Relaxed surfaces of InAlO3 (R3c)

Miller indices refer to the conventional cell with roughly a = 5.1 Å, c = 13.4 Å. A slab's termination, or an adsorbate's site, needn't be the most stable one. Unless it was free, the lattice is the bulk crystal's, which may come from another functional.

A (11-20) slab (8 Al, 8 In and 24 O atoms), relaxed in r2SCAN:
40
Lattice="5.3446 0 0 0.3988 7.4053 0 0 0 24.1638" pbc="T T F"
O 4.344 0.144 7.325
O 1.092 4.088 7.395
O 2.318 1.838 7.709
In 0.229 1.834 7.992
In 5.536 5.756 8.112
Al 2.797 0.176 8.329
Al 2.595 3.632 8.317
O 3.247 5.521 8.467
O 1.058 0.078 9.119
O 4.291 3.079 9.075
O 3.691 0.274 9.921
O 1.793 3.353 9.912
O 5.509 5.47 10.249
In 3.316 5.713 10.677
In 3.182 2.072 10.83
Al 0.289 3.711 10.832
Al 0.497 7.319 10.796
O 5.4 1.783 11.284
O 3.916 3.966 11.706
O 1.982 6.846 11.815
O 4.654 6.846 12.349
O 1.244 3.966 12.458
O 2.727 1.783 12.88
In 0.51 2.072 13.334
Al 2.961 3.711 13.332
Al 3.169 7.319 13.368
In 0.644 5.713 13.486
O 2.837 5.47 13.915
O 1.019 0.274 14.243
O 4.465 3.353 14.251
O 3.73 0.078 15.045
O 1.619 3.079 15.089
O 0.575 5.521 15.697
Al 0.125 0.176 15.835
Al 5.267 3.632 15.847
In 2.864 5.756 16.052
In 2.901 1.834 16.172
O 4.99 1.838 16.455
O 1.672 0.144 16.839
O 3.765 4.088 16.768

A (01-12) slab (6 Al, 6 In and 18 O atoms), relaxed in r2SCAN with the first 10 atoms held:
30
Lattice="5.1413 0 0 0 5.3446 0 0 0 23.9271" pbc="T T F"
O 2.031 2.633 10.873
O 0.54 5.305 10.873
In 2.571 0.438 11.135
In 0 3.11 11.135
O 4.085 1.695 12.277
O 3.627 4.367 12.277
Al 0 0.212 12.769
Al 2.571 2.884 12.769
O 1.596 1.176 13.054
O 0.975 3.848 13.054
O 3.089 2.356 7.144
O 4.623 5.029 7.144
In 2.674 0.309 7.481
In 5.038 2.981 7.481
O 1.034 1.512 8.494
O 1.536 4.184 8.494
Al 0.008 0.024 9.08
Al 2.563 2.697 9.08
O 3.558 0.993 9.354
O 4.154 3.665 9.354
O 4.6 0.233 14.509
O 3.112 2.905 14.509
In 2.551 0.655 14.95
In 0.02 3.327 14.95
O 1.101 1.892 16.066
O 1.47 4.564 16.066
Al 5 0.458 16.335
Al 2.712 3.13 16.335
O 3.627 1.576 16.672
O 4.085 4.248 16.672

A (01-15) slab (20 Al, 20 In and 60 O atoms), relaxed in r2SCAN with the first 38 atoms held:
100
Lattice="9.0239 0 0 -2.9292 9.8566 0 0 0 25.7788" pbc="T T F"
O 0.07 1.038 10.806
O -1.395 5.966 10.806
In 5.126 1.523 11.043
In 3.661 6.452 11.043
Al 1.944 0.578 11.279
Al 0.48 5.506 11.279
O 3.732 0.007 11.469
O 2.267 4.936 11.469
O 6.981 2.638 11.746
O 5.516 7.566 11.746
O 2.208 2.321 11.95
O 0.743 7.249 11.95
In 6.708 4.675 12.187
In 5.244 9.604 12.187
Al 3.527 3.73 12.423
Al 2.062 8.658 12.423
O 6.178 0.256 12.613
O 4.713 5.184 12.613
O -0.153 4.755 12.889
O -1.617 9.683 12.889
O 4.7 2.414 13.094
O 3.235 7.342 13.094
In 0.732 2.899 13.331
In -0.733 7.828 13.331
Al 6.574 1.954 13.567
Al 5.11 6.882 13.567
O 8.362 1.383 13.757
O 6.897 6.312 13.757
O 2.587 4.014 14.033
O 1.123 8.942 14.033
O 6.838 3.697 14.237
O 5.373 8.625 14.237
In 3.779 1.123 14.475
In 2.314 6.051 14.475
Al 0.598 0.178 14.711
Al -0.867 5.106 14.711
O 1.784 1.632 14.901
O 0.319 6.56 14.901
O 2.058 0.369 7.099
O 0.493 5.258 7.185
O 5.682 4.946 7.34
In 5.028 6.875 7.655
In 6.539 1.995 7.834
O 4.548 2.324 7.838
Al 3.39 0.945 8.023
O 2.967 7.253 7.954
Al 1.853 5.844 8.095
In -1.236 5.214 8.204
O 4.865 8.93 8.225
O -0.515 1.995 8.319
In 0.575 0.164 8.449
O -1.994 7.196 8.428
O 3.048 4.574 8.521
O 1.511 9.441 8.484
Al 4.854 4.194 8.872
Al 3.192 8.939 8.936
O 6.684 3.609 9.24
O 2.442 1.308 9.539
O 6.481 0.841 9.636
O 0.966 6.258 9.597
O 5.118 5.985 9.699
In 2.098 3.33 9.896
In 0.52 8.227 9.89
Al 8.023 2.433 10.155
Al 6.564 7.199 10.201
O -1.457 8.797 10.328
O 0.145 3.813 10.37
O 4.276 3.391 10.574
O 2.819 8.3 10.611
O 4.457 6.154 15.149
O 5.952 1.113 15.16
O 0.312 3.817 15.415
In 5.25 4.304 15.434
In 3.693 8.995 15.359
O -1.217 8.812 15.582
Al 2.209 3.351 15.916
Al 0.642 8.157 15.972
O 4.034 2.721 16.086
O 2.381 7.635 16.088
O 7.153 5.429 16.212
O 8.707 0.625 16.338
O 2.511 5.032 16.574
O 3.905 0.178 16.67
Al 5.373 1.491 16.87
In -0.493 2.677 16.961
In -2.196 7.397 17.028
O 4.76 8 17.071
O 6.384 3.039 17.169
Al 3.71 6.412 17.348
In 1.966 0.482 17.395
O 1.568 2.501 17.461
O -0.123 7.43 17.481
Al 6.741 4.658 17.797
Al 5.074 9.587 17.783
O 6.487 0.532 17.867
O 5.318 5.628 17.936
In 0.99 5.734 18.099
O -0.638 4.418 18.402
O -2.344 9.223 18.46
O 2.682 6.523 18.766

A (10-14) slab (16 Al, 16 In and 48 O atoms), relaxed in r2SCAN with the first 32 atoms held:
80
Lattice="7.416 0 0 0 10.2826 0 0 0 25.0137" pbc="T T F"
In 2.241 0 11.032
In 5.949 0 11.032
In 2.241 5.141 11.032
In 5.949 5.141 11.032
Al 0.153 2.571 11.346
Al 3.861 2.571 11.346
Al 0.153 7.712 11.346
Al 3.861 7.712 11.346
O 5.662 2.031 11.495
O 1.954 3.11 11.495
O 5.662 7.172 11.495
O 1.954 8.252 11.495
O 3.305 1.056 12.507
O 7.013 4.085 12.507
O 3.305 6.197 12.507
O 7.013 9.227 12.507
O 0.346 1.596 13.067
O 4.054 3.546 13.067
O 0.346 6.737 13.067
O 4.054 8.687 13.067
In 2.098 2.571 13.701
In 5.806 2.571 13.701
In 2.098 7.712 13.701
In 5.806 7.712 13.701
Al 0.009 0 14.014
Al 3.717 0 14.014
Al 0.009 5.141 14.014
Al 3.717 5.141 14.014
O 5.518 0.54 14.163
O 1.81 4.602 14.163
O 5.518 5.681 14.163
O 1.81 9.743 14.163
O 3.963 1.188 7.343
O 0.255 9.095 7.343
O 0.506 1.758 7.805
O 4.378 3.788 7.754
O 0.67 6.495 7.754
O 4.214 8.524 7.805
In 5.824 2.345 8.062
In 2.524 2.48 8.125
In 6.232 7.803 8.125
In 2.116 7.938 8.062
Al 0.334 0.091 8.617
Al 4.042 10.192 8.617
O 2.091 4.491 8.83
O 5.799 5.792 8.83
O 5.869 0.401 8.884
Al 4.047 5.099 8.891
Al 0.339 5.184 8.891
O 2.161 9.882 8.884
O 7.065 3.66 9.792
O 3.357 6.623 9.792
O 3.456 1.569 9.905
O 7.164 8.713 9.905
O 0.478 0.969 10.512
O 4.189 4.201 10.526
O 0.481 6.082 10.526
O 4.186 9.314 10.512
O 3.102 1.35 15.248
O 6.928 3.571 15.177
O 3.22 6.712 15.177
O 6.81 8.933 15.248
O 4.008 4.147 15.743
O 0.3 6.136 15.743
O 0.149 1.064 16.282
O 3.857 9.219 16.282
In 5.592 0.183 16.398
In 1.884 10.099 16.398
Al 3.559 2.596 16.473
Al 7.267 7.686 16.473
In 5.714 5.087 16.572
In 2.006 5.195 16.572
Al 0.163 2.839 16.705
Al 3.871 7.444 16.705
O 1.924 3.067 16.944
O 5.632 7.216 16.944
O 4.86 1.831 17.293
O 1.152 8.452 17.293
O 7 4.086 17.762
O 3.292 6.197 17.762
